Relaxed point defects in InSbO4 (P21/c)

Each is one defect in a periodic cell, named by the atoms that it adds and removes. Nearby atoms may have rearranged, and its site needn't be the most stable one. Unless it was free, the lattice is the bulk crystal's, which may come from another functional.

One O vacancy (In12O47Sb12, charge +2), loosely relaxed in r2SCAN+rVV10:
71
Lattice="0 9.5718 0 7.777 4.7859 -5.2967 -9.4312 0 -5.2998" pbc="T T T"
O -0.03 13.427 -9.601
O 1.285 11.008 -8.856
O 1.199 6.19 -8.808
O -1.46 10.365 -8.629
Sb 0.187 9.589 -7.952
In -2.685 11.932 -7.958
Sb 0.413 4.655 -7.861
Sb -5.516 4.76 -7.925
In 3.061 7.21 -7.903
In -2.797 7.333 -7.88
O 1.829 8.802 -7.277
O -3.913 3.927 -7.237
O -3.977 8.835 -7.198
O 1.982 13.481 -7.17
O -0.958 3.492 -7.052
O -0.932 8.148 -7.087
O -6.71 3.42 -7.013
O -6.733 8.259 -6.99
O -5.399 5.826 -6.21
O 0.369 5.786 -6.24
O 6.072 5.788 -6.25
O -2.362 6.23 -6.151
O -5.489 10.623 -6.211
O 0.296 10.613 -6.232
O 6.078 10.622 -6.227
O 3.305 6.356 -5.969
O -8.233 6.452 -5.958
O 3.315 11.114 -5.993
O -2.448 11.178 -5.997
O -8.267 1.588 -5.901
Sb -6.594 2.417 -5.29
Sb -0.826 2.395 -5.284
In -3.674 4.726 -5.304
In -9.427 4.798 -5.301
Sb -6.562 7.184 -5.311
Sb -0.827 7.159 -5.33
Sb 4.94 7.153 -5.29
In 2.049 9.567 -5.303
In -3.753 9.658 -5.269
Sb 4.915 11.971 -5.303
In 2.08 4.789 -5.22
O 0.805 7.968 -4.661
O -4.948 3.164 -4.581
O 0.793 3.219 -4.599
O 6.6 7.934 -4.585
O -5.023 8.084 -4.561
O 6.535 12.836 -4.585
O -1.966 3.737 -4.357
O -7.683 3.811 -4.394
O -2.025 8.511 -4.434
O 3.784 3.747 -4.348
O 3.786 8.514 -4.33
O -0.693 6.122 -3.621
O 5.117 6.102 -3.558
O -0.723 10.917 -3.587
O 5.025 10.936 -3.583
O -3.436 5.597 -3.395
O -3.506 0.834 -3.327
O 2.323 5.631 -3.303
O 2.218 10.394 -3.342
In -4.664 7.107 -2.668
In 1.033 7.159 -2.691
Sb -1.88 9.556 -2.695
In 0.984 2.382 -2.631
Sb -1.829 4.784 -2.646
Sb 3.843 9.611 -2.649
O -0.242 8.71 -2.078
O -0.203 3.983 -1.949
O -2.969 3.437 -1.693
O -2.971 8.19 -1.74
In 0.021 9.454 -0.18

One O vacancy (In12O47Sb12, charge +1, atomic moments summing to 0.7 μB), relaxed in r2SCAN+rVV10:
71
Lattice="0 9.5718 0 7.777 4.7859 -5.2967 -9.4312 0 -5.2998" pbc="T T T"
O 1.31 6.191 -8.859
O 1.305 10.97 -8.868
O -1.455 10.363 -8.629
Sb -5.526 4.77 -7.937
Sb 0.214 4.787 -7.905
In 3.064 7.197 -7.921
In -2.751 7.29 -7.896
Sb 0.195 9.585 -7.949
In -2.689 11.929 -7.932
In 3.056 11.954 -7.947
O 1.831 8.785 -7.264
O -3.915 3.948 -7.243
O -3.955 8.806 -7.22
O 1.818 13.527 -7.249
O -0.923 8.153 -7.073
O -6.705 3.422 -7.018
O -0.992 3.441 -7.009
O -6.705 8.23 -7.02
O -5.411 5.823 -6.223
O 0.37 5.825 -6.175
O 6.084 5.795 -6.236
O -5.462 10.619 -6.227
O 0.295 10.599 -6.225
O 6.064 10.614 -6.212
O -2.369 6.261 -6.111
O 3.315 6.34 -5.981
O -8.204 6.386 -5.995
O -2.461 11.14 -5.974
O 3.294 11.147 -5.988
O -8.239 1.593 -5.909
Sb -6.563 2.419 -5.292
Sb -0.836 2.391 -5.283
In -9.42 4.788 -5.302
In -3.682 4.77 -5.296
In 2.071 4.755 -5.285
Sb -6.568 7.182 -5.309
Sb -0.814 7.172 -5.304
Sb 4.937 7.155 -5.294
In -3.748 9.62 -5.267
In 2.047 9.58 -5.3
Sb 4.917 11.973 -5.298
O -4.92 3.198 -4.601
O 0.793 3.203 -4.593
O 6.597 7.938 -4.59
O -4.966 8.019 -4.6
O 0.792 8.02 -4.615
O 6.536 12.827 -4.574
O 3.781 3.747 -4.358
O -7.681 3.796 -4.387
O -2.009 8.515 -4.412
O 3.792 8.525 -4.353
O -7.752 8.576 -4.377
O -1.976 3.745 -4.347
O -0.704 6.142 -3.586
O 5.111 6.109 -3.565
O -0.715 10.915 -3.576
O 5.03 10.934 -3.581
O -3.45 5.634 -3.365
O -3.488 0.823 -3.323
O 2.316 5.62 -3.349
O 2.241 10.4 -3.339
In 1.042 7.153 -2.684
Sb -1.864 9.554 -2.676
Sb 3.861 9.594 -2.652
In 0.99 2.383 -2.627
Sb -1.845 4.794 -2.643
O -0.242 8.702 -2.027
O -0.225 3.972 -1.947
O -2.979 3.437 -1.696
O -2.994 8.21 -1.723
In 0.038 9.476 -0.123

One Sb vacancy (In12O48Sb11, charge -5), loosely relaxed in r2SCAN+rVV10:
71
Lattice="0 9.5718 0 7.777 4.7859 -5.2967 -9.4312 0 -5.2998" pbc="T T T"
In -1.699 9.63 -10.54
O 1.412 10.907 -8.857
O -1.913 5.279 -8.637
O -1.366 10.538 -8.625
In -2.123 12.638 -8.104
Sb -5.494 9.59 -7.978
In -2.655 7.034 -7.943
Sb 0.194 9.573 -7.946
In 3.044 12.112 -7.948
In 2.508 6.507 -7.786
O 2.298 4.294 -7.255
O 1.754 8.608 -7.266
O -3.907 8.691 -7.275
O -3.958 3.933 -7.233
O -6.653 8.186 -7.085
O -6.677 3.437 -7.036
O -1.024 8.239 -7.035
O -0.664 3.504 -6.781
O -5.418 10.604 -6.275
O -5.419 5.815 -6.211
O 6.029 5.805 -6.218
O 0.337 10.535 -6.19
O 6.005 10.544 -6.179
O 0.481 6.039 -6.128
O -8.116 6.201 -6.107
O -2.452 11.198 -6.078
O -8.205 1.655 -6.041
O 3.268 11.162 -6.005
O -2.449 6.329 -5.924
O 3.25 6.423 -5.846
In 2.087 9.516 -5.351
In -3.655 9.634 -5.36
In -9.283 0.053 -5.269
Sb -6.541 2.425 -5.302
In 1.895 4.734 -5.325
Sb -6.602 7.192 -5.293
Sb -0.788 7.169 -5.303
Sb 4.92 7.207 -5.343
Sb -0.849 11.936 -5.295
In -3.734 4.725 -5.234
Sb 4.898 11.939 -5.249
O -4.94 8.031 -4.671
O 6.57 12.721 -4.747
O 0.815 3.134 -4.554
O 6.551 7.984 -4.587
O -4.938 3.161 -4.516
O 0.727 8.16 -4.488
O -7.868 8.321 -4.466
O -7.726 3.827 -4.405
O 3.791 3.77 -4.374
O -1.97 8.545 -4.384
O 3.814 8.602 -4.414
O -1.972 3.755 -4.319
O -6.728 1.286 -3.814
O 4.892 6.253 -3.554
O -0.713 10.924 -3.559
O 5.056 10.929 -3.579
O -0.736 6.174 -3.51
O -3.433 0.855 -3.361
O 2.295 10.401 -3.365
O 2.213 5.546 -3.347
O -3.482 5.67 -3.32
Sb 3.884 4.804 -2.661
In 1.021 2.394 -2.648
Sb -1.896 4.77 -2.618
In 1.021 7.18 -2.648
Sb -1.843 9.557 -2.635
O -0.253 3.959 -1.93
O -0.172 8.815 -1.948
O -3.014 3.432 -1.716
O -2.851 8.108 -1.74

One In vacancy (In11O48Sb12, charge -3), loosely relaxed in r2SCAN+rVV10:
71
Lattice="0 9.5718 0 7.777 4.7859 -5.2967 -9.4312 0 -5.2998" pbc="T T T"
O 0.082 13.188 -9.571
O -1.44 5.582 -8.601
O -1.388 10.43 -8.647
In -2.582 12.109 -8.052
Sb 0.162 4.795 -8.025
In -2.63 7.115 -8.003
Sb -5.508 9.55 -7.945
Sb 0.211 9.572 -7.95
In 3.053 11.999 -7.931
O -3.899 8.688 -7.254
O -3.951 3.969 -7.248
O 1.807 8.709 -7.239
O 1.781 13.543 -7.229
O -6.701 3.443 -7.039
O -0.938 3.462 -6.964
O -6.65 8.194 -7.022
O -0.964 8.253 -6.999
O 4.706 8.283 -7.007
O 6.06 10.614 -6.252
O -5.417 5.838 -6.222
O 0.314 5.839 -6.239
O -5.371 10.592 -6.232
O 0.359 10.628 -6.24
O -2.429 11.156 -6.059
O -8.123 6.275 -6.017
O -2.46 6.369 -5.978
O 3.26 6.357 -5.991
O 3.311 11.135 -5.986
O -8.165 1.554 -5.935
Sb -6.58 2.366 -5.322
Sb -0.826 2.392 -5.298
In -9.429 4.785 -5.299
In -3.718 4.801 -5.302
In 1.981 4.799 -5.272
Sb -6.573 7.202 -5.276
Sb -0.826 7.179 -5.298
Sb 4.922 7.155 -5.32
In -3.632 9.558 -5.325
In 2.067 9.556 -5.295
Sb 4.928 11.991 -5.273
O 6.513 12.805 -4.662
O -4.964 3.223 -4.61
O -4.912 8.002 -4.604
O 0.809 7.989 -4.617
O 6.473 8.081 -4.579
O 0.778 3.202 -4.538
O -2.01 3.729 -4.356
O 3.719 3.766 -4.365
O -1.964 8.52 -4.358
O 3.767 8.521 -4.375
O -7.712 3.742 -4.343
O -6.396 1.339 -3.594
O -6.358 6.074 -3.589
O -0.689 6.105 -3.596
O 4.998 6.164 -3.574
O -0.712 10.896 -3.631
O 5.049 10.914 -3.557
O -3.432 0.814 -3.367
O -3.46 5.647 -3.357
O 2.247 5.669 -3.342
O 2.3 10.389 -3.349
In -4.705 2.357 -2.665
Sb 3.857 4.808 -2.65
Sb -1.863 4.785 -2.647
In 0.976 7.241 -2.592
Sb -1.812 9.562 -2.572
In 0.932 2.25 -2.546
O -0.211 8.775 -1.994
O -0.262 3.928 -1.95
O -3.032 8.231 -1.706
O -1.734 1.169 -1.026

One In vacancy (In11O48Sb12, charge -2, atomic moments summing to 0.8 μB), loosely relaxed in r2SCAN+rVV10:
71
Lattice="0 9.5718 0 7.777 4.7859 -5.2967 -9.4312 0 -5.2998" pbc="T T T"
O 0.048 8.503 -9.634
O 0.069 13.179 -9.563
O -1.402 5.626 -8.657
O -1.389 10.431 -8.654
In -2.584 12.086 -8.051
Sb 0.19 4.78 -8.019
In -2.643 7.147 -8.001
Sb 0.21 9.572 -7.95
Sb -5.512 9.558 -7.948
In 3.054 11.984 -7.943
O -3.951 3.948 -7.257
O -3.907 8.702 -7.249
O 1.794 8.705 -7.223
O 1.784 13.518 -7.218
O -6.722 3.446 -7.017
O -0.967 3.5 -6.964
O -6.661 8.204 -7.02
O -0.976 8.265 -6.989
O 4.706 8.295 -6.994
O 4.731 13.031 -7.001
O 0.334 5.859 -6.256
O 0.361 10.648 -6.254
O -5.407 5.838 -6.23
O -5.368 10.614 -6.244
O -2.421 11.151 -6.062
O -8.124 6.276 -6.014
O -2.433 6.335 -6.017
O 3.271 6.345 -5.992
O 3.31 11.124 -5.999
O -8.144 1.497 -5.925
Sb -6.565 2.373 -5.307
Sb -0.826 2.393 -5.298
In -3.707 4.79 -5.309
In 1.989 4.791 -5.275
Sb -6.571 7.201 -5.279
Sb -0.826 7.178 -5.298
Sb 4.92 7.157 -5.317
In -3.64 9.566 -5.321
In 2.056 9.568 -5.287
Sb 4.913 11.985 -5.289
O 6.495 12.86 -4.673
O -4.962 3.234 -4.598
O -4.921 8.012 -4.604
O 0.782 8.021 -4.579
O 6.473 8.082 -4.582
O 0.77 3.207 -4.534
O 3.717 3.743 -4.353
O 3.755 8.519 -4.366
O -2.013 3.709 -4.342
O -1.984 8.498 -4.339
O -6.382 1.327 -3.595
O -6.358 6.062 -3.602
O -0.674 6.092 -3.606
O 5.01 6.153 -3.576
O -0.684 10.857 -3.632
O 5.071 10.911 -3.58
O -3.436 0.839 -3.378
O -3.445 5.653 -3.373
O 2.256 5.655 -3.347
O 2.299 10.409 -3.339
In -4.706 2.373 -2.653
Sb -1.861 4.784 -2.647
Sb 3.861 4.8 -2.648
In 0.992 7.21 -2.595
Sb -1.842 9.578 -2.576
In 0.932 2.272 -2.545
O -0.263 3.926 -1.941
O -0.248 8.733 -1.937
O -1.72 1.179 -1.033
O -1.699 5.854 -0.963
In 0.001 4.786 0.001

One interstitial O atom (In12O49Sb12, charge -2), loosely relaxed in r2SCAN+rVV10:
73
Lattice="0 9.5718 0 7.777 4.7859 -5.2967 -9.4312 0 -5.2998" pbc="T T T"
O 0.072 13.322 -9.615
O 1.33 10.953 -8.863
O -1.58 5.486 -8.597
O -1.411 10.372 -8.639
O 0.751 6.707 -8.353
In 2.919 7.008 -7.973
Sb 0.223 9.506 -7.985
Sb -5.542 4.758 -7.931
Sb 0.178 4.884 -7.924
In -2.677 7.176 -7.939
In -2.689 11.934 -7.931
In 3.053 11.971 -7.947
O 1.908 8.816 -7.275
O 1.858 13.636 -7.29
O -3.901 3.971 -7.244
O -3.93 8.728 -7.224
O -0.902 3.398 -7.035
O -6.737 3.494 -6.968
O -0.98 8.246 -6.966
O -6.665 8.312 -6.979
O -5.208 10.984 -6.695
O -5.427 5.839 -6.262
O 0.341 10.593 -6.26
O 6.117 5.83 -6.222
O -8.105 1.504 -5.992
O 0.212 5.675 -6.035
O -2.457 6.345 -5.988
O 3.305 6.307 -5.998
O -8.17 6.42 -5.996
O -2.414 11.118 -5.986
O 3.315 11.158 -6.015
Sb -6.459 2.278 -5.261
In -9.398 4.802 -5.313
In -3.719 4.813 -5.274
In 2.049 4.76 -5.283
Sb -6.532 7.212 -5.281
Sb -0.852 7.166 -5.262
Sb 4.925 7.166 -5.326
In -9.398 9.554 -5.282
In 2.046 9.579 -5.328
In -3.81 9.664 -5.258
Sb -0.789 11.949 -5.319
Sb 4.954 11.962 -5.339
O -4.79 7.806 -4.659
O 0.851 3.17 -4.611
O 0.796 8.004 -4.614
O 6.53 8.015 -4.598
O 6.541 12.792 -4.598
O -4.942 3.283 -4.547
O -7.642 3.84 -4.489
O -5.63 0.703 -4.408
O -1.925 3.755 -4.387
O -1.985 8.539 -4.355
O 3.74 8.481 -4.377
O 3.772 3.69 -4.338
O 5.18 10.786 -3.772
O 5.023 6.125 -3.6
O -0.592 10.896 -3.6
O -0.696 6.168 -3.521
O 2.286 5.614 -3.353
O 2.306 10.4 -3.407
O -3.286 0.961 -3.321
O -3.421 5.634 -3.336
Sb -1.837 4.753 -2.654
In 1.078 7.203 -2.662
Sb -1.782 9.584 -2.662
Sb 3.95 9.599 -2.718
In 1.094 2.388 -2.633
O -0.226 3.912 -1.948
O -0.196 8.732 -1.94
O -3.011 3.429 -1.717
O -2.983 8.258 -1.72
O -1.668 5.841 -0.984

One interstitial O atom (In12O49Sb12, charge -1, atomic moments summing to 0.9 μB), loosely relaxed in r2SCAN+rVV10:
73
Lattice="0 9.5718 0 7.777 4.7859 -5.2967 -9.4312 0 -5.2998" pbc="T T T"
O 0.026 13.258 -9.586
O 1.348 10.926 -8.888
O -1.479 5.566 -8.624
O -1.409 10.357 -8.639
O 1.014 6.553 -8.27
Sb -5.525 4.789 -7.952
Sb 0.231 9.534 -7.973
Sb 0.168 4.806 -7.887
In -2.655 7.197 -7.941
In 3.063 7.17 -7.933
In -2.702 11.916 -7.937
In 3.059 11.95 -7.946
O 1.914 8.854 -7.269
O 1.832 13.56 -7.269
O -3.912 3.961 -7.249
O -3.924 8.731 -7.222
O -0.957 3.388 -7.024
O -6.732 3.506 -7.012
O -0.893 8.172 -7.019
O -6.674 8.315 -6.971
O -5.195 10.928 -6.63
O -5.417 5.843 -6.257
O 6.106 5.825 -6.229
O 0.316 10.591 -6.246
O -8.127 1.545 -6.016
O 0.183 5.641 -6.024
O 3.324 6.321 -5.992
O -8.162 6.388 -6.01
O -2.464 6.376 -5.987
O -2.439 11.122 -5.975
O 3.321 11.153 -6.005
Sb -6.477 2.365 -5.357
In -9.394 4.79 -5.317
In -3.696 4.813 -5.297
In 2.054 4.77 -5.294
Sb -6.546 7.204 -5.286
Sb -0.841 7.169 -5.267
Sb 4.938 7.161 -5.307
In -9.385 9.56 -5.291
In 2.04 9.597 -5.308
In -3.819 9.662 -5.257
Sb -0.814 11.951 -5.307
Sb 4.954 11.972 -5.334
O 0.836 3.169 -4.622
O -4.934 3.261 -4.573
O -4.84 7.881 -4.64
O 0.81 7.998 -4.626
O 6.538 8.019 -4.599
O 6.542 12.805 -4.592
O -5.867 0.712 -4.482
O 3.779 3.716 -4.352
O -7.662 3.759 -4.431
O -1.942 3.756 -4.374
O 3.745 8.483 -4.376
O -1.973 8.563 -4.383
O 5.157 10.809 -3.745
O 5.061 6.134 -3.588
O -0.65 10.916 -3.587
O -0.707 6.194 -3.519
O 2.3 5.637 -3.365
O 2.31 10.408 -3.387
O -3.388 0.89 -3.319
O -3.437 5.614 -3.342
In 1.056 2.387 -2.656
Sb -1.825 4.783 -2.652
In 1.072 7.208 -2.663
Sb -1.809 9.576 -2.663
Sb 3.949 9.584 -2.72
O -0.212 3.941 -1.962
O -0.199 8.746 -1.952
O -2.976 3.437 -1.707
O -2.98 8.236 -1.735
O -1.669 5.842 -0.969

One interstitial Sb atom (In12O48Sb13, charge +5), loosely relaxed in r2SCAN+rVV10:
73
Lattice="0 9.5718 0 7.777 4.7859 -5.2967 -9.4312 0 -5.2998" pbc="T T T"
O -2.724 7.992 -9.799
Sb -1.127 7.188 -9.083
O 1.352 11.064 -8.885
O 0.885 6.401 -8.807
O -1.383 10.441 -8.664
O -1.571 5.387 -8.604
Sb 0.235 4.644 -7.919
Sb 0.253 9.742 -7.924
In -2.719 11.919 -7.946
In 3.068 7.202 -7.837
O 1.978 13.631 -7.403
O -3.947 3.927 -7.263
O -0.905 8.076 -7.32
O 1.848 8.848 -7.325
O -3.784 9.114 -7.336
O -6.377 8.028 -7.179
O -6.673 3.293 -7.1
O -0.853 12.839 -7.111
In -3.909 7.143 -7.009
O -5.419 5.722 -6.225
O 0.271 5.715 -6.24
O 5.912 10.52 -6.2
O 6.099 5.732 -6.146
O -5.584 10.443 -6.136
O 0.221 10.484 -6.135
O -2.413 6.232 -6.014
O -8.204 6.577 -6.044
O 3.207 11.224 -6.024
O 3.279 6.404 -5.914
O -2.502 11.306 -5.948
O -8.348 1.726 -5.681
Sb -6.46 2.393 -5.395
In -3.609 4.564 -5.273
In 2.053 4.767 -5.339
Sb -0.838 7.123 -5.31
Sb 4.966 7.14 -5.281
Sb -6.535 7.212 -5.336
In 2.076 9.584 -5.312
In -3.684 9.757 -5.253
Sb -0.798 11.964 -5.287
Sb 4.86 11.966 -5.347
O -4.754 7.885 -4.86
O 0.836 7.935 -4.76
O 0.861 3.156 -4.657
O 6.591 12.58 -4.662
O -4.885 3.051 -4.565
O -7.687 3.86 -4.453
O 3.854 3.865 -4.5
O -1.936 8.6 -4.504
O -7.559 8.673 -4.473
O -1.847 3.801 -4.392
O 3.922 8.643 -4.439
O -0.725 6.199 -3.552
O 4.992 6.198 -3.499
O -0.754 11.001 -3.535
O 4.873 11.12 -3.532
O -3.486 5.495 -3.368
O -3.508 0.8 -3.276
O 2.221 5.483 -3.32
O 2.147 10.311 -3.263
In -4.585 7.179 -2.751
In 1.119 7.195 -2.799
In 0.942 2.425 -2.65
Sb 3.871 4.692 -2.722
Sb -1.824 4.771 -2.654
Sb -1.825 9.57 -2.68
Sb 3.877 9.658 -2.711
O -0.139 8.774 -2.097
O -0.178 4.04 -1.893
O -2.89 8.141 -1.807
O -2.879 3.324 -1.731
In -0.07 5.122 -0.061
In 0.019 9.274 -0.109

One interstitial Sb atom (In12O48Sb13, charge +3), loosely relaxed in r2SCAN+rVV10:
73
Lattice="0 9.5718 0 7.777 4.7859 -5.2967 -9.4312 0 -5.2998" pbc="T T T"
O 0.045 8.585 -9.626
O 1.245 10.998 -8.816
O -1.326 5.604 -8.657
O -1.57 10.312 -8.422
Sb 0.25 4.735 -7.957
In -2.757 6.93 -7.965
Sb 0.213 9.605 -7.951
In -2.665 12.201 -7.998
In 3.045 11.861 -7.851
In 3.069 7.37 -7.845
O -3.909 4.128 -7.263
O -3.981 8.643 -7.279
O 1.906 13.559 -7.294
O 1.818 8.871 -7.209
O -0.858 3.395 -7.068
O -6.71 3.455 -7.052
O -0.923 8.135 -7.038
O -6.681 8.168 -7.02
In -2.337 9.529 -6.374
O -5.635 10.625 -6.291
O -5.487 5.786 -6.164
O 0.343 5.783 -6.25
O 6.028 5.784 -6.177
O 0.042 10.483 -6.132
O 5.99 10.573 -6.149
O -2.458 6.374 -5.953
O 3.234 6.449 -5.952
O -8.279 1.698 -5.946
O -8.296 6.332 -5.935
O 3.232 11.16 -5.901
O -2.564 11.499 -5.932
Sb -6.646 2.512 -5.348
Sb -0.82 2.536 -5.254
In -3.725 4.8 -5.261
In 2.1 4.801 -5.314
Sb -6.66 7.12 -5.314
Sb 4.9 7.19 -5.294
Sb 4.888 11.974 -5.264
Sb -0.789 7.08 -5.248
In 1.943 9.612 -5.21
In 7.671 9.551 -5.228
Sb -4.52 9.817 -4.714
O 6.548 12.811 -4.653
O -4.975 3.194 -4.597
O 0.872 3.19 -4.638
O 0.822 7.931 -4.619
O -5.026 7.919 -4.533
O 6.524 7.949 -4.541
O 3.784 3.79 -4.363
O -1.905 3.922 -4.385
O -7.686 8.562 -4.415
O -1.899 8.611 -4.426
O 3.763 8.596 -4.416
O -6.23 1.199 -3.731
O 4.939 6.171 -3.576
O -0.803 11.033 -3.554
O -0.754 6.214 -3.485
O 5.043 10.983 -3.5
O -3.53 5.547 -3.291
O 2.206 5.595 -3.333
O 2.214 10.389 -3.293
O -3.526 0.867 -3.068
Sb 3.867 9.554 -2.703
In 0.971 2.415 -2.643
Sb -1.852 4.82 -2.595
Sb 3.833 4.823 -2.645
In 1.011 7.174 -2.625
Sb -1.824 9.569 -2.617
O -0.164 8.814 -1.991
O -0.226 4.007 -1.932
O -2.953 8.144 -1.754
O -2.942 3.414 -1.722
In 0.027 0.027 -0.035

One interstitial Sb atom (In12O48Sb13, charge +4, atomic moments summing to 0.8 μB), loosely relaxed in r2SCAN+rVV10:
73
Lattice="0 9.5718 0 7.777 4.7859 -5.2967 -9.4312 0 -5.2998" pbc="T T T"
Sb -1.264 7.212 -9.013
O 0.939 6.367 -8.793
O -1.376 10.431 -8.65
O -1.552 5.308 -8.606
In -2.694 11.937 -7.956
Sb 0.242 4.647 -7.925
In 3.059 7.21 -7.864
Sb 0.273 9.732 -7.913
O 1.961 13.579 -7.382
O -3.955 3.918 -7.27
O 1.871 8.846 -7.304
O -3.798 9.07 -7.342
O -0.856 8.139 -7.18
O -6.701 3.342 -7.054
O -0.862 3.285 -7.08
In -3.844 7.094 -7.051
O -6.469 8.092 -7.149
O -5.385 5.76 -6.267
O 0.281 5.73 -6.244
O 6.083 5.739 -6.166
O -5.538 10.501 -6.164
O 5.949 10.575 -6.25
O -8.163 6.486 -6.055
O 0.291 10.541 -6.144
O -2.384 6.216 -5.968
O 3.278 6.376 -5.95
O -2.466 11.248 -5.974
O 3.238 11.186 -6.037
O -8.364 1.728 -5.668
Sb -6.491 2.392 -5.354
Sb 4.868 11.967 -5.354
In -3.605 4.562 -5.284
In 2.042 4.77 -5.343
Sb -6.532 7.201 -5.343
Sb -0.807 7.151 -5.311
Sb 4.936 7.154 -5.314
In 2.081 9.585 -5.298
In -3.681 9.734 -5.259
Sb -0.792 11.955 -5.281
O -4.759 7.893 -4.856
O 0.855 7.958 -4.717
O 6.569 12.631 -4.656
O -4.914 3.105 -4.564
O 0.843 3.188 -4.628
O 6.602 8.063 -4.633
O 3.812 3.81 -4.48
O -7.566 8.631 -4.47
O -1.934 8.597 -4.473
O -7.691 3.843 -4.409
O -1.88 3.751 -4.376
O 3.862 8.611 -4.415
O -6.399 6.243 -3.611
O -0.708 6.18 -3.578
O 4.936 11.059 -3.569
O 4.997 6.168 -3.545
O -0.73 10.974 -3.538
O -3.479 5.51 -3.382
O -3.499 0.83 -3.294
O 2.238 5.511 -3.343
O 2.175 10.38 -3.272
In -4.592 7.167 -2.75
In 1.1 7.173 -2.771
Sb 3.861 4.682 -2.729
Sb -1.824 4.779 -2.67
Sb -1.832 9.573 -2.677
Sb 3.875 9.66 -2.709
In 0.945 2.432 -2.637
O -0.161 8.742 -2.084
O -0.177 4.048 -1.921
O -2.925 8.172 -1.801
O -2.914 3.365 -1.746
In -0.076 5.089 -0.052
In 0.026 9.306 -0.114

One interstitial In atom (In13O48Sb12, charge +3), loosely relaxed in r2SCAN+rVV10:
73
Lattice="0 9.5718 0 7.777 4.7859 -5.2967 -9.4312 0 -5.2998" pbc="T T T"
In -1.758 9.582 -10.513
O 1.314 6.262 -8.84
O 1.159 11.059 -8.766
O -1.468 5.472 -8.66
O -1.607 10.288 -8.396
In -2.757 6.952 -7.972
In -2.664 12.19 -7.998
Sb 0.18 4.796 -7.936
In 3.118 7.436 -7.898
Sb -5.539 9.577 -7.921
Sb 0.183 9.594 -7.934
In 3.025 11.773 -7.87
O 1.969 13.674 -7.474
O -3.889 4.138 -7.293
O -3.959 8.64 -7.231
O 1.831 8.919 -7.21
O -0.797 3.33 -7.106
O -6.642 3.359 -7.104
O -6.647 8.137 -7.027
O -0.95 8.126 -7.033
In -2.425 9.541 -6.273
O -5.56 5.676 -6.166
O 0.3 5.728 -6.193
O 6.001 5.775 -6.191
O 5.981 10.568 -6.157
O 0.031 10.447 -6.1
O -5.489 10.572 -6.125
O -2.437 6.344 -5.974
O 3.251 6.452 -6.015
O -8.246 1.694 -5.944
O -8.324 6.43 -5.888
O 3.22 11.177 -5.893
O -2.575 11.505 -5.925
In 2.12 4.807 -5.359
Sb -6.613 2.517 -5.333
Sb -0.806 2.512 -5.262
In -3.708 4.803 -5.287
Sb -6.611 7.093 -5.312
Sb 4.896 7.195 -5.286
Sb 4.897 11.981 -5.285
Sb -0.801 7.089 -5.24
In 1.966 9.6 -5.181
O 0.909 3.174 -4.686
O 6.574 12.785 -4.677
O -4.979 3.263 -4.598
O -4.842 7.671 -4.647
O 0.832 7.911 -4.629
O 6.541 7.938 -4.555
O -7.45 8.727 -4.473
O 3.811 3.821 -4.411
O -7.717 3.875 -4.379
O -1.854 3.931 -4.408
O -1.927 8.606 -4.449
O 3.792 8.615 -4.38
In -4.985 9.636 -4.305
O 4.909 6.202 -3.557
O -0.775 6.248 -3.468
O -0.768 11.04 -3.546
O 5.023 11.008 -3.484
O -3.456 0.964 -3.34
O -3.527 5.466 -3.28
O 2.192 5.563 -3.342
O 2.227 10.369 -3.241
In 0.994 2.428 -2.651
Sb 3.836 4.799 -2.666
Sb -1.874 9.599 -2.653
Sb -1.821 4.806 -2.608
In 1.024 7.177 -2.623
O -0.208 8.81 -2.034
O -0.176 4.042 -1.933
O -3.005 8.167 -1.789
O -2.892 3.4 -1.719
In 0.05 9.58 -0.092

One interstitial In atom (In13O48Sb12, charge +1), loosely relaxed in r2SCAN+rVV10:
73
Lattice="0 9.5718 0 7.777 4.7859 -5.2967 -9.4312 0 -5.2998" pbc="T T T"
O 0.175 13.229 -9.542
O -1.445 5.68 -8.858
O -1.4 10.487 -8.589
Sb 0.17 4.819 -7.924
In 3.055 7.174 -7.941
Sb 0.164 9.521 -7.945
Sb -5.539 9.566 -7.945
In -2.767 11.942 -7.859
In 3.055 11.96 -7.934
In -2.817 7.082 -7.787
O 1.773 13.498 -7.253
O -3.938 3.962 -7.214
O -3.976 8.681 -7.196
O 1.763 8.677 -7.242
O -6.7 3.433 -6.997
O -1.044 3.513 -6.996
O -1.034 8.195 -7.017
O -6.717 8.296 -6.943
O 4.732 8.252 -6.95
O 4.738 13.106 -6.947
O -5.39 5.838 -6.27
O 0.345 5.882 -6.258
O 0.319 10.636 -6.266
O -5.25 10.681 -6.289
O 6.134 5.916 -6.156
O -7.955 1.269 -6.136
O -2.402 6.251 -5.952
O 3.252 6.283 -6.027
O -8.242 6.578 -5.982
O -2.443 11.093 -5.976
O 3.264 11.113 -6.016
In -9.196 8.975 -5.403
Sb -6.423 2.361 -5.335
In 2.021 4.77 -5.327
Sb -6.476 7.148 -5.288
In 7.756 7.082 -5.285
Sb -0.825 7.169 -5.269
Sb 4.748 7.189 -5.255
In -3.652 9.535 -5.27
In 1.999 9.592 -5.326
Sb -0.848 11.962 -5.311
Sb 4.842 11.972 -5.3
In -3.696 4.79 -5.239
In 7.645 9.971 -5.226
O -4.939 3.281 -4.553
O 0.736 3.295 -4.631
O -4.876 7.973 -4.585
O 0.785 8.034 -4.628
O -7.859 3.637 -4.462
O 6.317 8.227 -4.461
O 6.483 12.724 -4.544
O -2.015 3.675 -4.312
O 3.69 3.679 -4.319
O 3.591 8.439 -4.289
O -1.982 8.499 -4.321
O -6.418 1.335 -3.618
O -6.392 6.004 -3.648
O -0.608 6.041 -3.587
O 5.025 6.107 -3.592
O 5.075 10.827 -3.645
O -0.642 10.931 -3.572
O 2.324 10.438 -3.399
O -3.439 0.88 -3.35
O -3.42 5.647 -3.322
O 2.266 5.573 -3.341
In 1.151 2.449 -2.8
Sb 3.888 4.759 -2.651
In 1.123 7.195 -2.75
Sb -1.829 4.747 -2.643
Sb -1.842 9.613 -2.636
O -0.255 8.663 -2.042
O -0.222 3.817 -1.721
O -1.744 5.913 -1.008
